Relaxed surfaces of Sb2Sr7Sn23O32 (P1)

Miller indices refer to the conventional cell with roughly a = 9.7 Å, b = 9.7 Å, c = 23.8 Å, alpha = 52.6°, beta = 127.2°, gamma = 92.2°. A slab's termination, or an adsorbate's site, needn't be the most stable one. Unless it was free, the lattice is the bulk crystal's, which may come from another functional.

A (100) slab (64 O, 4 Sb, 46 Sn and 14 Sr atoms), relaxed in r2SCAN with the first 43 atoms held:
128
Lattice="9.6846 0 0 -4.8234 18.8641 0 0 0 28.4455" pbc="T T F"
Sb -0.033 9.408 11.855
Sn 3.17 11.898 11.875
Sn 6.017 14.082 11.876
Sn -0.486 16.591 11.946
Sn 0.633 2.339 12.049
Sn 3.222 4.567 12.115
Sn 6.735 7.246 12.23
O 4.858 11.076 12.729
O 2.995 13.797 12.696
O 0.491 4.247 12.842
O -0.669 18.481 12.777
O 2.358 1.954 13.206
O -1.147 6.674 13.169
O 1.115 16.055 13.153
O 6.688 8.957 13.407
Sn 1.481 14.19 14.031
Sn 2.659 0.112 14.114
Sn -1.007 4.85 14.145
Sn 4.871 9.666 14.182
Sn 5.53 2.378 14.264
Sn 1.888 7.065 14.288
Sn 4.313 16.48 14.307
Sn -1.901 11.888 14.414
O 4.291 0.951 15.223
Sn 8.799 1.174 15.235
O 0.622 5.662 15.241
Sr 1.036 17.574 15.21
Sr 2.12 3.511 15.318
Sn 5.13 5.8 15.269
Sr -1.49 8.267 15.334
Sn 1.282 10.497 15.265
O 2.784 15.346 15.261
O 6.082 11.02 15.395
Sn -2.123 15.403 15.379
O 3.476 18.049 15.398
O 4.651 3.789 15.501
O 1.077 8.436 15.582
O 6.903 1.837 15.7
O 3.236 6.441 15.734
O -0.775 10.782 15.807
Sb 4.197 12.398 15.781
O -1.994 13.403 15.779
O -4.033 16.053 15.797
Sn 1.088 14.182 7.629
Sn -2.434 18.833 7.638
Sn 4.593 9.441 7.69
Sn 8.115 4.681 7.965
O 3.679 11.218 8.49
Sn 4.425 13.103 8.592
O -0.017 15.704 8.639
O 1.392 1.479 8.679
Sn 1.735 3.524 8.726
O 3.079 8.513 8.72
O 0.167 12.7 8.726
O -3.506 17.437 8.713
Sn 0.801 17.619 8.654
Sn -1.727 8.366 8.807
Sr 1.386 10.416 8.82
Sr -2.44 15.207 8.801
Sr 8.635 1.121 8.939
O 6.394 3.816 8.862
Sb 4.579 4.77 9.001
O 2.691 14.145 8.959
O -0.903 18.676 9.036
O 8.061 6.343 9.184
O 6.077 9.157 9.161
O -0.797 3.549 9.594
O -2.266 13.31 10.476
O 3.804 18.072 10.501
O 6.689 1.483 10.57
O 2.642 5.925 10.643
O 1.133 8.485 10.616
O 5.468 15.603 10.624
Sn 3.286 7.934 10.655
O -0.489 10.899 10.677
O 4.684 12.828 10.709
Sn -0.211 13.031 10.709
Sn -3.839 17.667 10.74
O 2.095 3.214 10.836
O 1.084 17.454 10.773
Sr 4.024 1.384 10.858
Sn 7.05 3.534 10.907
O 4.757 3.91 10.861
Sr 0.145 5.93 10.889
Sr 6.508 10.833 10.885
Sr 2.923 15.556 10.883
O -1.6 8.467 11.01
Sn 2.385 18.805 11.854
O 2.122 1.572 17.037
O -1.545 6.324 17.045
O 6.16 8.651 17.12
O 0.811 15.656 17.224
O 9.137 1.038 17.319
Sn 4.111 1.209 17.306
O 0.075 3.831 17.252
O 5.486 5.798 17.332
Sn 0.425 5.866 17.343
Sr 3.441 8.41 17.317
O 1.654 10.517 17.35
Sr -0.139 13.021 17.336
O 2.438 13.161 17.3
Sn 2.924 15.174 17.329
O -1.015 17.989 17.32
Sr 7.177 3.719 17.372
O 4.365 11.042 17.428
Sn 6.447 10.656 17.478
O -1.909 15.485 17.51
Sr -3.717 17.846 17.466
Sn 7.534 0.137 18.332
Sn 3.931 4.861 18.4
Sn 6.767 7.11 18.444
Sn 0.743 2.306 18.487
Sn 0.188 9.501 18.469
Sb -0.476 16.479 18.47
Sn -3.333 14.309 18.612
Sn 2.802 11.667 18.777
O 7.311 1.974 19.212
O 3.682 6.729 19.221
O 0.076 11.385 19.329
O 5.545 4.108 19.415
O 1.899 8.836 19.395
O -1.522 13.651 19.418
O 4.267 18.223 19.405
O -3.593 16.17 19.472
Sn 5.55 2.258 20.168
Sn 1.925 6.985 20.183
Sn -1.602 11.865 20.339
Sn 4.28 16.447 20.309

A (110) slab (64 O, 4 Sb, 46 Sn and 14 Sr atoms), relaxed in r2SCAN with the first 44 atoms held:
128
Lattice="13.9885 0 0 -6.0697 12.8066 0 0 0 28.7353" pbc="T T F"
O 0.822 6.966 12.667
O 10.793 0.433 12.83
O -4.256 9.906 12.827
O 3.251 5.209 12.885
Sb -1.514 6.401 12.866
Sn 0.486 9.026 12.927
O 7.117 11.43 12.938
O 8.126 1.859 12.967
O 5.709 3.664 12.981
O -1.568 8.517 13.018
Sn 10.182 2.391 13.107
Sb 5.172 5.549 13.124
Sn -4.845 11.908 13.082
Sr 3.129 2.468 13.152
O 0.76 4.018 13.201
O 10.232 7.054 13.247
Sr 7.279 8.878 13.214
O 4.388 10.578 13.243
Sr 2.249 12.095 13.173
O 5.406 0.957 13.266
Sn 1.549 5.694 14.19
Sn 6.652 2.316 14.341
Sn -3.227 8.869 14.318
Sn 5.628 12.007 14.259
Sn -0.218 2.549 14.394
Sn 8.982 5.746 14.404
Sn 3.737 8.927 14.397
Sn -1.285 12.092 14.412
O 1.695 2.287 15.184
O 5.626 8.948 15.199
O 0.647 12.043 15.159
O 8.261 7.521 15.277
O 3.125 10.415 15.705
O 4.192 0.709 15.776
O -0.703 3.935 15.822
O 10.459 5.722 15.813
Sn 6.376 7.318 16.281
Sn 1.213 10.509 16.447
Sn 2.267 0.819 16.506
Sn 11.379 4.071 16.592
Sn 8.185 10.495 16.616
Sn 9.189 0.744 16.675
Sn 4.131 3.878 16.672
Sn -0.639 7.297 16.836
Sn -2.8 9.935 7.446
Sn 6.448 2.064 8.233
Sn 1.599 5.447 8.218
Sn 5.437 11.775 8.163
O -1.382 9.419 8.724
O 7.288 11.989 8.883
O 8.29 2.251 8.977
O 1.206 7.255 9.034
O -3.861 10.601 9.002
O 11.041 0.669 9.131
O 6.045 3.852 9.087
O 3.407 5.598 9.114
Sn -0.806 7.512 9.51
Sn 8.26 10.472 9.832
Sn 2.189 0.731 9.932
Sn 11.135 3.854 9.852
Sn 1.148 10.485 9.885
Sn 9.224 0.79 10.045
Sn 4.284 4.045 10.066
Sn 6.369 7.281 10.143
O 9.849 5.093 10.946
O 0.011 8.986 10.885
O 10.009 2.447 11.028
Sr 7.746 3.862 11.019
Sr 2.761 7.195 10.968
Sr -2.28 10.316 11.024
O -5.018 12.068 11.003
Sr 12.739 0.675 11.05
Sn 0.549 3.863 11.092
O 5.344 5.608 11.133
Sn 9.835 7.104 11.083
O 3.695 0.055 11.203
Sn 5.627 0.682 11.177
O -1.339 3.171 11.159
O 2.631 9.73 11.178
Sn 4.595 10.3 11.158
O 1.325 1.971 11.394
O 5.219 8.377 11.522
O 0.287 11.609 11.502
O 7.792 6.995 11.606
Sr 9.842 7.364 17.537
O 7.151 8.871 17.579
Sr 5.79 0.819 17.737
O 2.898 2.432 17.693
Sr 4.815 10.362 17.678
O 1.886 12.082 17.684
Sr 0.82 3.992 17.751
O 2.961 5.108 17.808
Sn 2.913 7.115 17.809
Sn 12.609 0.776 17.94
Sn 7.504 3.995 17.896
O -1.704 5.638 17.884
O -4.294 9.921 17.919
O 10.627 0.114 18.009
O 8.229 1.992 17.995
O 5.577 3.248 17.991
Sn -2.256 10.414 17.954
O 0.843 6.967 18.234
O 7.231 11.596 18.159
O -1.692 8.435 18.252
O 4.085 0.545 19.536
O 8.31 7.005 19.452
O 2.883 10.011 19.535
Sr -4.692 11.904 19.636
Sr 9.951 2.33 19.735
Sr 0.341 8.847 19.694
Sn 7.609 8.927 19.683
Sn 3.188 2.381 19.839
O -0.5 3.995 19.819
Sb 5.227 6.408 19.809
O 5.524 8.552 19.805
O 0.239 11.28 19.85
Sn 2.187 11.957 19.78
O 12.264 1.307 19.913
O 1.233 1.526 19.885
O 8.001 3.982 19.897
Sb -1.599 5.591 19.889
O 3.233 7.179 19.938
O -2.562 10.649 19.992
O 10.636 4.786 20.056
Sn 8.72 5.56 20.936
Sn 3.82 8.884 21.03
Sn -1.372 11.992 20.991
Sn -0.323 2.265 21.055

A (210) slab (96 O, 6 Sb, 69 Sn and 21 Sr atoms), relaxed in r2SCAN with the first 64 atoms held:
192
Lattice="14.4719 0 0 -4.4352 21.5778 0 0 0 25.1987" pbc="T T F"
O 10.024 0.597 11.54
Sr 11.032 3.087 11.607
O 12.412 6.11 11.589
O 0.392 11.52 11.569
Sr -1.004 18.538 11.586
Sr 4.187 19.251 11.634
O 0.192 21.104 11.644
O 7 4.422 11.749
Sn -0.231 5.011 11.697
Sr 8.439 7.58 11.695
Sr -1.002 8.569 11.699
Sn 2.217 10.434 11.654
O 9.744 10.671 11.657
Sr 10.98 12.984 11.661
Sr 1.48 13.957 11.742
O -2.247 16.102 11.659
Sn 7.456 21.159 11.724
Sn 2.714 0.453 11.77
Sb 6.744 2.07 11.756
Sn 5.228 5.632 11.839
Sn 7.708 11.242 11.761
O 2.84 16.522 11.806
Sn 10.177 16.64 11.755
Sn 4.858 15.669 11.956
O 9.685 5.33 12.477
O 10.813 8.142 12.509
O -2.163 10.745 12.538
O -1.136 13.593 12.537
O 3.05 21.466 12.469
O 1.552 18.863 12.569
O 0.299 16.243 12.661
O 8.54 2.54 12.782
O 2.656 12.083 12.812
O 13.148 3.745 12.92
O 1.109 9.17 12.874
O 9.913 14.939 12.908
O 6.317 19.925 12.936
O -2.196 20.318 12.862
O 7.477 9.606 12.978
O 0.167 6.371 13.214
O 6.348 6.835 13.154
O 12.099 0.981 13.292
O 5.09 17.273 13.31
O 4.65 4.514 13.446
Sn 11.3 6.315 13.396
Sn 5.583 8.823 13.414
O 8.38 12.382 13.358
Sb 1.865 17.133 13.447
O 10.768 17.762 13.378
Sn 1.268 20.865 13.432
Sn 9.165 0.642 13.487
O 3.248 1.478 13.461
Sn 10.617 9.959 13.485
Sn -0.598 11.747 13.45
Sn 7.997 14.394 13.511
O 4.017 14.532 13.479
Sn -1.462 15.385 13.511
Sn 10.403 19.786 13.525
Sn 13.899 1.957 13.636
Sn 8.144 4.475 13.596
Sn 1.948 7.419 13.55
Sn 4.456 12.486 13.645
Sn 2.89 3.498 13.659
Sn 6.965 18.09 13.654
Sb 6.821 16.734 6.723
Sn 5.643 2.301 7.645
O 3.895 3.374 7.709
O 9.243 14.328 7.726
O 13.346 2.618 7.834
Sn 11.346 3.06 7.847
O 6.33 18.449 7.82
Sn -1.23 18.46 7.806
O -3.041 19.455 7.843
O 1.368 7.999 7.916
Sn -0.64 8.437 7.856
O 3.652 12.534 7.881
Sn 10.908 13.137 7.88
Sn 1.961 13.708 7.88
Sr 0.228 4.659 8.026
Sr 4.809 5.745 8.022
O 6.379 8.052 7.95
Sr 7.571 10.953 7.992
Sr 9.983 16.719 7.974
Sn 4.288 19.028 8.019
Sr 2.332 0.316 8.14
Sn 8.386 7.413 8.115
Sr 2.707 10.229 8.144
Sr 7.594 20.754 8.109
O 6.621 13.047 8.475
O 7.478 16.167 8.63
O 6.304 3.96 8.785
O 2.443 5.374 8.84
O 5.242 10.475 8.847
O 9.879 21.516 8.796
O 4.627 0.911 8.891
O 1.385 2.511 8.862
O -1.048 6.619 8.86
O 9.737 11.725 8.929
O 1.164 12.013 8.863
O 11.057 1.313 8.968
O 3.869 7.964 8.969
O -2.175 17.032 8.986
O 8.791 18.747 8.956
O 8.609 9.066 9.419
Sn 8.025 14.218 9.387
O -0.717 19.748 9.39
O 5.28 20.275 9.422
Sn 4.874 12.612 9.501
Sn 9.139 0.706 9.552
Sn 14.016 1.814 9.64
Sn 3.059 3.461 9.619
O 11.78 4.19 9.559
Sn 11.543 6.218 9.637
Sb 5.555 8.709 9.632
O -0.312 9.529 9.596
O 11.292 14.295 9.602
O 2.497 14.767 9.635
O 3.956 17.748 9.586
O 7.739 6.301 9.71
Sn 2.015 7.207 9.716
Sn -0.629 11.567 9.702
Sn 2.129 16.785 9.741
Sn -3.995 19.7 9.682
Sn 1.048 20.807 9.69
Sn 8.034 4.255 9.786
Sn 10.479 9.969 9.758
Sn -1.419 15.311 9.83
Sn 7.092 17.857 9.808
Sr -0.208 5.144 15.414
Sr 4.963 5.977 15.429
O 6.347 8.629 15.368
Sr 7.401 11.273 15.43
O 8.84 14.263 15.426
Sn -1.357 18.605 15.403
O -3.124 19.743 15.412
O 13.187 2.65 15.493
Sn 8.245 7.733 15.469
O 1.189 7.773 15.515
Sn 10.657 13.193 15.486
Sr 5.034 15.738 15.459
Sr 9.883 16.712 15.539
O 6.196 18.697 15.521
Sr 7.408 21.102 15.511
Sr 2.438 0.527 15.601
Sn 5.741 2.311 15.644
O 3.739 3.135 15.585
Sn 11.163 3.241 15.604
O 3.474 12.498 15.592
Sn -0.69 8.816 15.746
Sn 1.669 13.723 15.686
Sb 3.26 10.163 15.781
Sn 4.207 19.351 15.768
O 6.166 13.489 16.351
O 8.795 18.873 16.439
O 14.132 0.142 16.483
O 2.391 5.391 16.47
O 7.337 16.274 16.488
O 1.292 2.676 16.63
O 3.904 8.08 16.594
O -2.397 17.334 16.625
O 7.155 6.507 16.737
O -1.178 7.003 16.704
O 8.517 9.335 16.729
O 5.075 10.686 16.708
O 9.555 11.907 16.663
O -0.8 20.068 16.723
O 10.954 1.555 16.791
O 5.931 4.031 16.809
O 11.126 14.72 16.778
O 3.033 14.98 16.782
O 4.689 1.023 16.874
O 12.004 4.576 16.891
Sn -1.525 15.523 16.928
O 3.988 17.62 16.881
Sn 10.372 10.096 16.985
O 5.193 20.675 16.995
Sn 7.824 4.642 17.077
O 0.949 12.672 17.184
Sn 1.002 20.765 17.169
Sb 2.851 3.661 17.29
Sn 7.82 14.407 17.306
Sn 10.355 19.903 17.325
Sn 13.874 1.971 17.409
Sn 2.045 7.368 17.391
O -0.049 9.695 17.39
Sn 7.086 18.112 17.408
Sn 11.572 6.423 17.49
Sn 5.73 8.777 17.469
Sn 4.57 12.699 17.451
Sn 9.214 0.94 17.614
Sn 2.542 16.609 17.836
Sn 1.347 10.939 18.159

A (010) slab (64 O, 4 Sb, 46 Sn and 14 Sr atoms), relaxed in r2SCAN with the first 40 atoms held:
128
Lattice="9.678 0 0 -4.7959 18.8903 0 0 0 28.6548" pbc="T T F"
Sn -2.406 18.87 11.949
Sn 5.332 2.333 11.975
Sb 1.73 7.033 12.013
Sn 4.15 16.42 12.019
O -1.727 9.964 12.788
O 6.469 12.418 12.942
O 5.581 0.547 12.991
O 0.177 7.652 13.046
O 2.016 5.404 13.075
O 4.397 14.626 13.088
O 2.586 17.049 13.25
O 3.751 2.943 13.261
Sn -0.15 9.538 14.128
Sn -3.507 14.189 14.099
Sn 7.221 0.008 14.172
Sn 3.637 4.731 14.29
Sn 3.282 11.73 14.259
Sn -0.442 16.609 14.348
Sn 0.696 2.464 14.379
Sn 6.647 7.187 14.399
Sb 6.401 10.874 14.396
Sr 4.029 1.209 15.159
Sr 0.27 5.996 15.247
O -1.406 8.278 15.244
O 5.045 12.659 15.155
Sr 2.892 15.381 15.184
Sn -3.777 17.82 15.24
O 1.992 3.872 15.346
Sn 0.101 13.141 15.275
O 0.825 18.021 15.305
Sn 7.081 3.611 15.401
Sn 3.43 8.308 15.469
O 2.157 12.971 15.523
O 1.445 0.967 15.607
O 7.436 5.648 15.578
O 3.332 10.35 15.74
O 0.24 15.203 15.71
O -1.835 17.295 15.725
O -0.64 3.084 15.829
O 5.387 7.777 15.913
Sn 0.08 9.442 7.726
Sn -3.533 14.097 7.71
Sn 2.647 18.768 7.737
Sn 3.812 4.584 7.755
Sn 6.474 10.599 8.61
O 3.632 17.062 8.636
O 8.95 0.868 8.678
Sn 0.466 6.031 8.696
O 4.902 6.061 8.684
Sr 3.683 8.174 8.745
O 1.031 10.997 8.681
O -2.427 12.534 8.654
Sn 2.858 15.21 8.746
Sn 4.119 1.074 8.834
O 1.199 8.041 8.831
Sr -0.002 13.184 8.787
O -2.515 15.536 8.763
Sr -3.725 17.93 8.836
O 2.274 5.205 9.066
O -1.468 9.649 9.145
O 4.595 14.167 9.105
O 5.989 0.25 9.229
O 4.198 3.098 9.154
O 3.486 10.223 10.311
O -0.104 14.992 10.53
O 1.186 0.844 10.596
Sn 8.818 1.349 10.646
O -0.275 3.334 10.574
O 7.297 5.729 10.636
O 5.476 7.987 10.557
Sn 1.479 10.632 10.645
Sn 5.264 5.829 10.679
O 6.133 10.84 10.736
O 1.846 12.724 10.684
O -1.784 17.397 10.681
Sr 2.2 3.393 10.774
Sn -2.145 15.367 10.763
O 0.338 6.125 10.903
Sr -1.641 8.037 10.941
O 2.624 15.49 10.912
O 3.883 1.144 10.987
Sr 4.365 12.758 10.977
Sr 0.788 17.634 11.052
Sn -1.789 11.665 11.51
Sn -1.111 4.686 11.825
Sn 4.756 9.44 11.773
Sn 1.217 14.23 11.917
O 4.99 15.061 16.835
O 4.251 3.011 16.935
O 0.666 7.643 17.046
O 3.01 17.28 16.981
Sr 8.804 1.082 17.318
Sn 4.987 13.013 17.253
O 6.348 0.89 17.385
Sn 2.363 3.636 17.411
Sn -1.226 8.395 17.352
O -0.615 10.327 17.41
O -2.685 13.017 17.366
Sr -1.853 15.314 17.355
Sn 1.061 17.8 17.383
O -4.012 17.905 17.416
O 6.908 3.651 17.523
O 2.903 5.581 17.544
O 0.057 13.005 17.486
Sr 5.402 5.897 17.578
O 3.269 8.425 17.586
Sr 1.817 10.698 17.623
Sn -2.245 18.865 18.056
Sn 4.364 16.435 18.301
Sn 4.98 9.406 18.373
Sn 5.508 2.397 18.504
Sn -1.082 4.508 18.459
Sb 1.298 14.183 18.494
Sn 1.96 7.104 18.603
Sn -1.495 11.811 18.569
O -1.981 17.098 19.239
O 8.996 2.59 19.279
O 5.367 7.656 19.36
O 7.133 5.462 19.524
O 3.519 10.381 19.507
O 1.838 12.616 19.516
O -0.246 14.9 19.469
O 1.465 0.474 19.846
Sn 1.117 2.54 20.211
Sn 7.196 7.363 20.198
Sn 3.761 12.228 20.194
Sn -0.177 16.793 20.398
Sb -3.121 17.574 20.962
